Computed properties of Hf4BP3 (Pm-3m)

This crystal was built from Hf4BN3 (Pm-3m; itself a constructed crystal) by replacing N by P.

We optimised the atoms and lattice with plane-wave r2SCAN in VASP, keeping the symmetry. For comparison we relaxed it with PBEsol (VASP) and the machine-learned potential SevenNet-0.

Computing times, on virtual CPUs of a shared AMD EPYC server
Method | k-points | One run
r2SCAN (VASP) | 9×9×9 | not given
r2SCAN (GPAW) | 9×9×9 | 18 min on 8 CPUs
PBEsol (VASP) | 9×9×9 | not given
revTPSS (VASP) | 9×9×9 | not given
HSE06 (VASP) | 8×8×8 | not given
HSE12s (VASP) | 8×8×8 | not given
SevenNet-0 | n/a | under 1 s on 1 CPU
One run is the wall time to compute the 8-atom cell from scratch, at fixed geometry with those k-points, plus any analysis of its bands, orbitals and charges, which differs between methods. HSE06 (VASP) takes its exact exchange from every second k-point along each axis.

The formation energy's elemental references include orthorhombic P. The density of states is a broadened average over interpolated bands, and can be 20% or more from the value at the Fermi level itself.

Formation energy (eV/atom): r2SCAN gives −1.178, PBEsol gives −1.110, SevenNet-0 gives −1.112
Volume per atom (Å³): r2SCAN gives 16.89, PBEsol gives 16.53, SevenNet-0 gives 16.96
Bulk modulus (GPa): r2SCAN gives 162, PBEsol gives 164, SevenNet-0 gives 134
Density of states at E_F (states/eV per atom): r2SCAN gives 0.31, PBEsol gives 0.33
Shear modulus (GPa): r2SCAN gives 99, PBEsol gives 96, SevenNet-0 gives 49
Debye temperature from elasticity (K): r2SCAN gives 404, PBEsol gives 398, SevenNet-0 gives 288

It has no band gap in r2SCAN, and the states at the Fermi level are mainly Hf d. It has none in HSE06 or HSE12s either.

At 0 K, SevenNet-0 finds it unstable, with imaginary vibration at the zone centre (down to 39i cm⁻¹).

data_Hf4BP3
_symmetry_space_group_name_H-M 'Pm-3m'
_symmetry_Int_Tables_number 221
_cell_length_a 5.131
_cell_length_b 5.131
_cell_length_c 5.131
_cell_angle_alpha 90
_cell_angle_beta 90
_cell_angle_gamma 90
loop_
_atom_site_label
_atom_site_fract_x
_atom_site_fract_y
_atom_site_fract_z
B1 0.5 0.5 0.5
P1 0 0 0.5
Hf1 0 0 0
Hf2 0 0.5 0.5